Relaxed surfaces of MnIn (P4/mmm)

Miller indices refer to the conventional cell with roughly a = 3.0 Å, c = 4.0 Å. A slab's termination, or an adsorbate's site, needn't be the most stable one. Unless it was free, the lattice is the bulk crystal's, which may come from another functional.

A (101) slab (10 In and 10 Mn atoms), relaxed in r2SCAN:
20
Lattice="3.038 0 0 0 9.9813 0 0 0 23.9811" pbc="T T F"
In 1.519 2.378 6.897
In 1.519 7.369 6.897
Mn 0 4.841 7.176
Mn 0 9.832 7.176
In 1.519 0.654 9.55
Mn 0 3.111 9.588
In 1.519 5.645 9.55
Mn 0 8.102 9.588
Mn 0 1.292 11.991
In 1.519 3.787 11.991
Mn 0 6.283 11.991
In 1.519 8.778 11.991
In 1.519 1.93 14.431
Mn 0 4.463 14.393
In 1.519 6.92 14.431
Mn 0 9.454 14.393
Mn 0 2.734 16.805
Mn 0 7.724 16.805
In 1.519 0.205 17.084
In 1.519 5.196 17.084

A (110) slab (10 In and 10 Mn atoms), relaxed in r2SCAN:
20
Lattice="4.2964 0 0 0 7.9188 0 0 0 22.9328" pbc="T T F"
In 2.148 1.98 6.934
In 2.148 5.939 6.934
Mn 0 0 7.18
Mn 0 3.959 7.18
Mn 2.148 0 9.309
In 0 1.98 9.275
Mn 2.148 3.959 9.309
In 0 5.939 9.275
Mn 0 0 11.466
In 2.148 1.98 11.466
Mn 0 3.959 11.466
In 2.148 5.939 11.466
Mn 2.148 0 13.624
Mn 2.148 3.959 13.624
In 0 1.98 13.658
In 0 5.939 13.658
Mn 0 0 15.753
Mn 0 3.959 15.753
In 2.148 1.98 15.999
In 2.148 5.939 15.999

A (100) slab (8 In and 8 Mn atoms), relaxed in r2SCAN:
16
Lattice="3.038 0 0 0 7.9188 0 0 0 26.4921" pbc="T T F"
Mn 0 3.959 7.505
In 1.519 1.851 8.535
In 1.519 6.068 8.535
Mn 0 0 10.155
Mn 0 3.959 10.35
In 1.519 1.952 11.711
In 1.519 5.966 11.711
Mn 0 0 13.236
Mn 0 3.959 13.255
In 1.519 2.007 14.782
In 1.519 5.912 14.782
Mn 0 0 16.143
Mn 0 3.959 16.339
In 1.519 2.11 17.958
In 1.519 5.809 17.958
Mn 0 0 18.986

A (201) slab (16 In and 16 Mn atoms, net moment 0.1 μB), relaxed in r2SCAN:
32
Lattice="3.038 0 0 0 16.9632 0 0 0 25.6858" pbc="T T F"
Mn 0 3.348 7.4
In 1.519 1.018 7.69
In 1.519 9.655 7.748
Mn 0 7.349 8.618
Mn 0 15.764 8.707
In 1.519 13.411 9.052
In 1.519 4.988 9.159
Mn 0 11.071 9.834
Mn 0 2.552 10.121
In 1.519 8.713 10.69
In 1.519 0.205 10.765
Mn 0 6.274 11.423
Mn 0 14.796 11.503
In 1.519 12.368 11.997
In 1.519 3.923 12.148
Mn 0 10.008 12.815
Mn 0 1.514 12.87
In 1.519 7.599 13.538
In 1.519 16.118 13.689
Mn 0 13.69 14.183
Mn 0 5.248 14.263
In 1.519 11.317 14.921
In 1.519 2.809 14.996
Mn 0 8.97 15.565
Mn 0 0.452 15.852
In 1.519 6.534 16.527
In 1.519 15.075 16.634
Mn 0 12.721 16.979
Mn 0 4.173 17.068
In 1.519 1.867 17.938
In 1.519 10.504 17.996
Mn 0 8.174 18.286
